Relaxed structures: amorphous Ca65Mg30Pd5

A learned potential made each cell by melting and quenching, and DFT then relaxed it at 0 K.

A cell of the glass, with its volume free (Ca65Mg30Pd5), relaxed in r2SCAN:
100
Lattice="15.2018 0 0 0 15.2018 0 0 0 15.2018" pbc="T T T"
Ca 14.039 7.015 0.075
Pd 9.274 12.785 0.149
Ca 4.775 2.566 0.35
Mg 14.953 14.464 0.365
Ca 9.971 7.487 0.547
Mg 11.898 13.493 0.671
Ca 14.263 10.983 0.802
Ca 9.361 0.691 0.862
Ca 6.411 13.278 1.048
Mg 2.859 15.044 1.075
Ca 7.948 4.286 1.156
Ca 0.551 2.518 1.419
Mg 10.665 10.65 1.494
Pd 4.433 9.358 1.556
Ca 2.752 11.697 1.641
Ca 12.036 4.436 1.895
Ca 1.879 8.025 2.423
Mg 3.342 4.949 2.47
Ca 7.221 10.003 2.605
Ca 12.566 0.752 3.039
Mg 5.261 7.274 3.213
Ca 12.805 8.502 3.18
Ca 9.58 13.189 3.208
Ca 6.618 0.935 3.378
Mg 12.669 12.138 3.54
Ca 0.479 14.073 3.558
Mg 3.969 13.884 3.881
Ca 8.962 6.807 3.961
Ca 0.073 5.038 4.075
Ca 2.939 2.071 4.152
Mg 0.29 10.668 4.158
Ca 9.689 2.982 4.337
Ca 4.128 10.177 4.533
Mg 10.094 9.97 4.6
Ca 6.005 4.326 4.776
Mg 6.71 13.064 4.927
Pd 2.168 12.352 5.142
Mg 9.031 0.052 5.809
Mg 12.169 14.22 5.772
Ca 12.006 6.04 5.973
Ca 3.09 6.482 6.021
Mg 6.543 7.416 6.007
Mg 15.047 7.956 5.995
Mg 7.208 10.346 6.068
Mg 5.104 0.306 6.242
Ca 14.683 1.591 6.305
Mg 2.242 14.893 6.36
Ca 12.916 10.736 6.515
Mg 15.198 13.098 6.671
Mg 1.643 10.271 6.858
Ca 9.639 12.332 6.949
Mg 8.892 5.054 6.987
Ca 4.216 12.508 7.337
Pd 7.121 14.103 7.43
Ca 7.255 2.134 7.524
Ca 11.152 2.247 7.707
Ca 3.205 2.846 7.871
Ca 14.981 5.044 8.017
Ca 9.287 8.465 7.964
Ca 5.016 9.091 8.326
Ca 6.223 5.564 8.875
Ca 12.91 14.316 8.932
Ca 13.083 8.361 9.042
Mg 7.147 11.823 9.092
Ca 1.591 8.047 9.446
Ca 9.087 14.764 9.59
Ca 0.277 11.542 9.687
Ca 5.492 14.938 9.738
Ca 11.059 5.313 9.768
Ca 1.65 14.998 9.795
Mg 8.589 3.191 10.257
Ca 10.824 11.374 10.412
Ca 14.05 2.534 10.659
Mg 1.837 4.382 10.787
Ca 4.068 11.279 11.082
Mg 11.056 1.465 11.399
Ca 7.283 9.151 11.446
Ca 4.839 3.071 11.553
Ca 4.2 6.967 11.644
Ca 14.458 6.292 11.733
Ca 10.872 8.125 12.408
Ca 13.52 13.807 12.444
Ca 7.701 5.524 12.547
Ca 13.968 9.951 12.598
Ca 7.629 12.669 12.556
Ca 7.861 1.466 12.954
Ca 1.462 1.459 13.225
Mg 10.334 14.277 13.203
Ca 4.599 14.627 13.308
Ca 11.004 4.312 13.382
Ca 1.611 12.706 13.404
Mg 11.036 11.343 13.795
Mg 14.363 3.927 13.914
Ca 2.195 9.031 14.002
Ca 2.261 5.196 14.335
Mg 5.113 10.723 14.372
Ca 12.607 1.355 14.514
Mg 8.288 10.277 14.652
Pd 12.175 9.21 14.939
Ca 5.707 7.382 15.18

A cell of the glass, with its volume free (Ca65Mg30Pd5), relaxed in r2SCAN:
100
Lattice="15.1776 0 0 0 15.1776 0 0 0 15.1776" pbc="T T T"
Mg 5.92 8.478 0.105
Ca 11.488 8.77 0.217
Ca 11.178 1.839 0.844
Ca 7.247 0.274 0.868
Ca 2.775 8.48 0.874
Ca 2.284 4.377 1.037
Ca 1.949 12.538 1.096
Mg 5.051 10.861 1.849
Ca 13.945 14.686 1.805
Ca 6.11 5.86 2.09
Mg 8.303 2.986 2.387
Ca 10.353 5.571 2.447
Ca 14.565 7.316 2.415
Ca 10.386 13.602 2.391
Ca 8.013 9.072 2.606
Ca 13.689 11.05 2.574
Ca 5.03 2.403 2.919
Ca 1.646 1.086 3.032
Pd 4.884 8.448 3.032
Ca 14.145 3.585 3.075
Mg 7.364 12.542 3.051
Mg 2.944 6.525 3.409
Mg 11.473 8.558 3.613
Ca 4.372 13.823 3.633
Ca 2.295 9.967 4.057
Mg 7.824 0.463 4.198
Mg 0.789 13.108 4.378
Ca 10.958 2.139 4.709
Mg 12.741 13.185 5.043
Ca 9.896 11.039 5.106
Ca 5.74 10.305 5.35
Mg 14.22 0.634 5.413
Ca 7.357 3.96 5.462
Ca 2.849 3.876 5.59
Ca 12.52 6.069 5.594
Mg 0.884 6.778 5.591
Ca 8.927 7.394 5.707
Ca 4.912 6.984 5.85
Mg 5.318 1.125 5.971
Ca 13.846 9.699 6.022
Mg 10.04 14.291 5.998
Ca 2.197 0.315 6.492
Ca 6.935 13.314 6.547
Mg 3.439 12.476 6.788
Ca 14.35 3.412 7.24
Mg 8.204 1.271 7.287
Ca 15.066 13.022 7.626
Ca 2.183 9.502 7.705
Ca 10.221 4.109 8.052
Pd 15.054 0.727 8.168
Mg 5.364 3.212 8.23
Ca 11.529 11.891 8.191
Ca 12.111 0.638 8.25
Ca 7.917 10.179 8.509
Pd 5.355 11.676 8.458
Ca 14.915 6.921 8.705
Ca 11.212 8.027 8.709
Ca 7.185 6.279 8.835
Ca 1.965 2.503 9.221
Ca 5.044 14.841 9.169
Ca 3.511 5.933 9.309
Mg 4.842 9.249 9.583
Ca 9.02 14.057 9.582
Mg 1.587 14.596 9.922
Mg 3.033 11.89 10.013
Mg 12.744 4.865 10.068
Ca 7.818 2.303 10.5
Ca 14.324 10.854 10.471
Mg 14.463 1.218 10.827
Mg 12.332 13.767 11.066
Ca 6.385 12.2 11.318
Ca 1.788 8.48 11.414
Ca 11.389 2.386 11.743
Ca 9.815 6.02 11.658
Ca 10.327 10.515 11.684
Ca 0.523 4.54 11.767
Mg 6.458 5.005 11.817
Ca 4.1 2.624 11.87
Pd 1.683 1.095 12.088
Ca 13.194 7.672 12.057
Ca 6.872 8.353 12.17
Mg 3.598 14.166 12.189
Mg 6.331 0.254 12.788
Ca 0.434 13.682 12.938
Ca 9.53 14.551 13.224
Ca 3.83 6.249 13.344
Ca 3.77 10.73 13.331
Mg 12.789 0.166 13.632
Ca 8.551 3.685 14.219
Pd 6.504 5.956 14.257
Ca 15.063 9.945 14.348
Ca 12.239 12.278 14.337
Ca 15.158 2.181 14.393
Mg 0.4 6.589 14.385
Ca 12.532 5.026 14.535
Mg 5.45 3.46 14.841
Mg 8.728 7.173 14.84
Ca 3.309 0.779 14.896
Ca 8.114 11.318 14.872
Mg 5.201 13.197 14.926

A cell of the glass, with its volume free (Ca65Mg30Pd5), relaxed in r2SCAN:
100
Lattice="15.1931 0 0 0 15.1931 0 0 0 15.1931" pbc="T T T"
Mg 15.128 7.449 0.236
Ca 5.465 1.143 0.299
Ca 2.466 9.645 0.28
Mg 12.109 6.795 0.604
Ca 9.539 0.764 0.832
Ca 14.673 4.191 1.177
Ca 5.45 7.187 1.194
Ca 13.57 10.086 1.249
Mg 7.937 3.658 1.305
Mg 11.18 3.952 1.341
Mg 9.001 6.598 1.293
Ca 8.139 9.91 1.28
Mg 12.767 1.297 1.721
Ca 10.921 12.542 1.714
Ca 7.022 13.28 1.684
Mg 2.373 1.112 2.089
Ca 14.913 13.544 2.063
Mg 1.963 6.698 2.226
Ca 4.106 3.897 2.506
Mg 10.889 8.867 2.701
Ca 3.427 13.431 3.117
Pd 9.257 14.538 3.442
Ca 5.159 10.372 3.514
Ca 1.257 9.889 3.708
Ca 6.666 0.926 3.814
Mg 10.564 5.853 3.796
Ca 13.948 7.083 3.765
Mg 7.044 4.671 3.989
Ca 9.926 2.423 4.132
Mg 12.971 3.785 4.055
Ca 7.845 7.918 4.212
Mg 11.893 14.735 4.191
Mg 1.17 4.414 4.286
Ca 15.01 1.266 4.394
Ca 8.976 11.762 4.63
Ca 12.963 11.405 4.75
Ca 4.022 7.067 4.769
Ca 3.343 0.965 5.647
Ca 11.16 8.513 5.955
Ca 1.076 13.045 6.001
Pd 14.334 3.479 6.334
Ca 5.696 13.155 6.444
Mg 7.422 2.582 6.539
Pd 1.8 3.13 6.51
Ca 9.417 14.871 6.528
Mg 12.294 1.828 6.602
Ca 4.586 4.097 6.596
Mg 14.787 9.325 6.798
Ca 3.125 10.118 6.919
Ca 12.164 5.267 6.99
Ca 8.347 5.742 7.018
Ca 0.977 5.97 7.274
Ca 7.412 9.676 7.427
Mg 0.385 1.004 7.566
Ca 13.126 13.983 7.626
Ca 10.75 11.277 8.164
Ca 4.937 7.031 8.632
Pd 6.634 4.111 8.703
Ca 9.52 2.78 9.064
Mg 10.168 7.915 9.056
Ca 5.937 1.344 9.243
Ca 2.993 14.077 9.245
Ca 2.352 2.872 9.253
Ca 13.771 3.177 9.411
Ca 0.189 11.392 9.567
Ca 7.993 13.251 9.64
Mg 2.044 8.633 9.723
Ca 13.63 7.9 9.771
Ca 4.958 10.883 9.925
Mg 11.311 5.227 10.449
Ca 11.146 14.949 10.58
Mg 4.832 4.446 10.738
Ca 7.87 5.928 10.702
Mg 1.695 5.81 10.87
Ca 15.06 15.075 11.122
Ca 8.251 9.766 11.246
Ca 11.893 11.241 11.506
Mg 10.872 7.737 12.002
Mg 0.451 3.166 12.182
Mg 2.708 11.041 12.175
Ca 4.457 7.775 12.269
Ca 5.59 13.877 12.257
Ca 8.156 1.579 12.522
Ca 3.485 1.748 12.49
Mg 0.929 8.443 12.568
Ca 13.792 5.786 12.852
Ca 12.296 2.463 13.201
Mg 13.256 8.958 13.415
Ca 14.982 11.796 13.549
Ca 9.142 12.662 13.577
Ca 9.857 5.039 13.698
Mg 7.761 7.72 13.814
Ca 6.109 4.567 13.872
Ca 5.7 10.746 14.058
Ca 12.491 14.222 14.119
Ca 2.38 5.226 14.228
Pd 12.033 11.391 14.331
Mg 10.508 9.234 14.54
Ca 0.381 1.056 14.696
Ca 2.888 13.519 14.689

A cell of the glass, with its volume free (Ca65Mg30Pd5), relaxed in r2SCAN:
100
Lattice="15.1861 0 0 0 15.1861 0 0 0 15.1861" pbc="T T T"
Ca 11.311 12.428 0.209
Mg 1.007 2.175 0.521
Mg 4.167 2.17 0.544
Mg 5.196 5.124 0.649
Ca 9.901 8.797 0.704
Ca 13.081 0.786 0.869
Ca 8.741 14.975 1.197
Ca 6.035 8.884 1.347
Ca 1.777 5.69 1.361
Ca 14.461 8.697 1.419
Mg 2.45 14.821 1.496
Mg 6.999 2.716 1.703
Ca 14.978 12.433 1.942
Ca 4.043 11.686 2.087
Ca 7.802 5.898 2.717
Ca 10.3 2.84 2.879
Ca 11.92 6.247 2.893
Mg 14.434 3.503 3.042
Ca 7.911 11.887 3.095
Mg 0.01 0.465 3.342
Ca 5.457 0.01 3.353
Ca 2.779 2.766 3.564
Ca 11.552 10.156 3.612
Ca 11.788 13.856 3.645
Ca 4.422 6.632 3.831
Pd 5.107 9.598 4.016
Ca 2.126 9.562 4.261
Ca 2.233 13.709 4.732
Mg 12.769 1.608 4.782
Ca 0.355 6.183 4.837
Ca 7.765 8.766 4.981
Ca 8.738 0.055 5.195
Ca 6.526 3.312 5.214
Mg 12.784 4.446 5.707
Pd 6.526 6.183 5.743
Ca 5.292 11.876 5.724
Ca 14.318 11.546 5.841
Ca 9.406 5.549 5.887
Ca 0.389 2.276 6.466
Ca 12.415 7.91 6.518
Ca 9.731 11.821 6.501
Mg 10.533 2.389 6.553
Ca 3.349 4.841 7.013
Ca 4.714 8.451 7.079
Ca 3.946 0.982 7.151
Mg 2.262 11.342 7.275
Ca 12.496 14.632 7.31
Mg 6.624 14.204 7.543
Pd 12.967 2.48 7.596
Mg 0.959 14.248 7.666
Ca 0.618 8.486 7.979
Mg 14.657 5.205 8.164
Ca 9.274 8.635 8.475
Ca 7.86 1.911 8.623
Ca 6.855 5.615 8.64
Ca 11.359 4.923 8.796
Mg 3.791 13.251 8.873
Ca 6.655 11.215 9.148
Ca 12.384 10.892 9.268
Mg 14.48 0.908 9.451
Ca 9.394 13.714 9.655
Mg 1.303 3.329 9.809
Ca 11.29 1.702 9.979
Mg 12.721 7.669 10.048
Pd 13.739 3.481 10.067
Mg 2.157 0.348 10.349
Ca 0.411 12.445 10.313
Ca 4.585 2.852 10.362
Ca 2.875 6.44 10.362
Ca 3.262 10.123 10.394
Mg 6.243 8.279 10.795
Ca 6.022 14.638 10.967
Mg 8.789 3.553 11.324
Mg 0.199 8.791 11.263
Pd 8.708 0.818 11.398
Mg 14.719 5.585 11.376
Ca 9.475 6.746 11.399
Ca 12.326 13.972 11.945
Mg 11.943 4.402 12.028
Mg 3.283 13.147 12.049
Ca 9.73 10.524 12.124
Ca 14.587 2.151 12.474
Ca 6.192 5.362 12.538
Ca 5.815 10.994 12.852
Mg 3.279 0.931 13.1
Mg 8.659 13.849 13.065
Ca 13.678 10.763 13.244
Ca 2.466 4.182 13.298
Ca 12.358 7.503 13.443
Ca 10.522 1.64 13.6
Ca 6.847 1.936 13.557
Mg 0.569 7.242 13.744
Mg 7.581 8.178 13.692
Ca 3.922 7.744 13.78
Ca 0.552 14.181 13.868
Ca 1.985 10.72 14.175
Ca 9.399 5.021 14.727
Ca 5.322 14.048 14.868
Ca 13.628 4.559 15.103
Mg 8.024 11.525 15.082

A cell of the glass, with its volume free (Ca65Mg30Pd5), relaxed in r2SCAN:
100
Lattice="15.2088 0 0 0 15.2088 0 0 0 15.2088" pbc="T T T"
Ca 1.584 0.11 0.014
Mg 7.749 8.589 0.36
Ca 9.841 11.392 0.638
Ca 6.796 2.871 0.696
Ca 2.618 4.185 0.702
Mg 12.393 4.896 0.712
Ca 2.625 8.113 0.99
Mg 13.046 10.325 1.048
Ca 12.718 14.307 1.156
Mg 14.521 7.425 1.468
Pd 5.468 8.101 1.736
Ca 5.772 10.978 1.653
Pd 12.707 2.471 2.046
Mg 3.35 13.27 2.098
Mg 14.867 4.308 2.182
Ca 8.778 14.855 2.3
Ca 0.291 12.05 2.351
Ca 4.084 1.317 2.611
Mg 14.852 0.998 2.737
Ca 10.312 8.353 2.739
Ca 7.106 5.898 2.846
Pd 1.56 6.039 2.903
Ca 10.293 3.644 3.082
Pd 13.062 9.018 3.292
Mg 4.155 4.525 3.629
Mg 11.757 0.547 3.838
Mg 8.435 11.701 3.818
Mg 1.559 2.994 3.932
Ca 12.924 6.174 3.909
Mg 3.833 7.46 3.891
Pd 13.988 13.977 4.028
Ca 11.993 11.793 4.089
Ca 0.505 8.634 4.29
Ca 6.718 8.862 4.529
Ca 5.825 13.942 4.536
Mg 13.451 2.944 4.647
Ca 3.469 10.938 4.563
Ca 7.151 2.533 4.824
Ca 1.626 14.676 4.871
Ca 1.668 5.643 5.74
Mg 12.579 8.759 5.916
Mg 9.672 9.654 5.879
Ca 9.643 6.158 6.102
Ca 9.624 14.059 6.217
Ca 15.003 11.812 6.43
Ca 3.768 2.216 6.533
Ca 5.516 5.696 6.627
Ca 13.404 15.159 6.607
Mg 0.446 2.597 6.749
Ca 10.632 2.563 6.678
Ca 6.979 11.407 7
Ca 13.395 5.229 7.231
Ca 3.576 8.758 7.576
Ca 3.825 13.022 7.795
Ca 6.72 0.479 8.201
Ca 15.095 8.377 8.169
Ca 11.376 11.017 8.285
Mg 11.569 7.694 8.704
Ca 8.082 8.28 8.781
Ca 1.41 0.266 9.033
Ca 7.697 4.205 9.178
Mg 10.976 4.638 9.433
Ca 1.686 5.058 9.396
Ca 13.748 2.507 9.536
Ca 13.202 13.529 10.041
Ca 10.329 1.095 10.071
Mg 4.915 6.436 10.054
Ca 8.235 12.911 10.063
Ca 1.287 11.514 10.198
Ca 4.438 2.779 10.313
Mg 13.795 6.022 10.455
Ca 5.165 10.252 10.565
Ca 13.514 9.19 11.266
Ca 4.324 14.204 11.449
Mg 10.605 6.79 11.473
Ca 2.198 8.182 11.706
Ca 10.029 10.139 11.948
Mg 9.217 3.91 12.034
Mg 0.939 14.224 12.107
Ca 7.357 1.079 12.295
Ca 1.188 2.606 12.343
Ca 7.334 7.381 12.28
Ca 12.343 4.104 12.646
Mg 6.337 4.264 12.726
Mg 3.49 5.258 12.743
Ca 13.335 0.549 12.825
Ca 10.136 13.855 13.159
Ca 6.95 11.562 13.375
Ca 13.723 12.109 13.519
Ca 0.036 5.901 13.736
Mg 4.265 2.041 13.767
Mg 4.929 8.917 14.04
Ca 2.747 11.672 14.046
Mg 0.046 9.322 14.274
Ca 11.904 7.91 14.409
Ca 9.179 5.552 14.888
Ca 10.59 1.979 15.065
Mg 14.335 2.569 15.128
Mg 5.532 6.1 15.118
Ca 5.671 14.47 15.202

A cell of the glass, with its volume free (Ca65Mg30Pd5), relaxed in r2SCAN:
100
Lattice="15.1693 0 0 0 15.1693 0 0 0 15.1693" pbc="T T T"
Ca 12.03 12.757 0.062
Ca 11.406 3.619 0.217
Ca 8.224 5.573 0.302
Ca 9.081 10.04 0.324
Ca 7.184 2.01 0.441
Mg 5.913 11.682 0.408
Mg 4.791 5.207 0.567
Pd 14.546 10.792 0.709
Ca 14.137 0.935 1
Ca 5.825 8.335 1.12
Ca 11.272 7.155 1.229
Ca 14.826 7.858 1.176
Ca 2.494 10.926 1.446
Mg 1.957 14.688 1.696
Ca 8.541 13.49 1.795
Ca 3.379 2.504 1.956
Mg 12.419 10.281 2.206
Mg 14.829 12.904 2.267
Ca 10.714 1.089 2.642
Ca 4.989 14.099 2.888
Mg 6.558 5.239 3.043
Ca 2.902 6.751 2.957
Ca 13.641 4.4 3.053
Mg 8.536 7.83 3.251
Mg 15.155 10.179 3.632
Mg 9.813 10.6 3.719
Ca 6.511 10.762 3.674
Ca 9.809 4.648 3.99
Ca 7.048 1.966 4.192
Ca 12.158 13.109 4.16
Ca 14.829 0.566 4.589
Ca 12.286 8.055 4.568
Mg 1.842 12.897 4.619
Mg 1.286 3.776 4.677
Mg 4.292 4.407 4.685
Mg 5.871 7.544 4.956
Ca 3.277 9.708 5.436
Ca 3.237 1.14 5.48
Ca 0.488 6.987 5.632
Ca 8.633 13.735 5.684
Pd 3.5 6.805 6.03
Ca 11.189 1.424 6.251
Mg 6.669 4.82 6.395
Ca 4.973 13.109 6.441
Ca 12.689 4.89 6.723
Ca 9.307 7.323 6.71
Ca 11.148 10.825 6.766
Ca 15.054 10.65 7.05
Ca 7.288 10.32 7.247
Ca 6.32 1.336 7.649
Ca 3.063 4.459 7.596
Ca 0.133 2.277 7.868
Mg 12.798 8.163 7.98
Ca 9.355 3.958 8.1
Ca 1.802 14.002 8.07
Ca 13.093 14.101 8.076
Mg 2.202 7.9 8.241
Ca 5.402 7.366 8.42
Ca 3.713 10.736 9.232
Ca 9.355 12.439 9.5
Ca 14.912 5.89 9.553
Mg 10.171 9.118 9.581
Mg 12.478 11.155 9.802
Ca 9.317 0.72 9.924
Mg 11.388 6.132 9.857
Ca 6.254 4.002 10.034
Mg 8.325 6.707 9.961
Ca 12.483 2.708 10.131
Ca 3.29 1.613 10.176
Ca 5.772 13.704 10.183
Ca 0.337 11.78 10.698
Mg 0.112 0.335 10.857
Ca 2.989 5.719 11.018
Pd 4.318 8.444 11.013
Mg 1.662 8.624 11.155
Ca 7.111 9.839 11.177
Ca 13.471 8.586 11.393
Mg 0.599 3.468 11.65
Mg 2.685 13.844 11.569
Ca 12.432 13.925 11.722
Mg 6.815 1.217 12.13
Ca 9.341 3.99 12.116
Mg 10.699 10.96 12.353
Pd 0.542 6.456 12.456
Ca 6.117 6.735 12.669
Pd 13.407 11.291 12.66
Ca 10.018 7.626 12.77
Ca 3.895 10.8 12.898
Ca 13.12 5.466 13.023
Mg 13.533 1.845 13.14
Ca 8.004 13.082 13.159
Ca 4.253 3.163 13.328
Mg 1.499 1.096 13.605
Mg 0.416 9.817 13.645
Ca 10.206 0.701 13.825
Ca 2.782 7.463 14.119
Ca 0.392 13.101 14.09
Ca 4.471 14.569 14.313
Mg 12.517 9.515 14.432
Ca 0.86 4.349 14.917
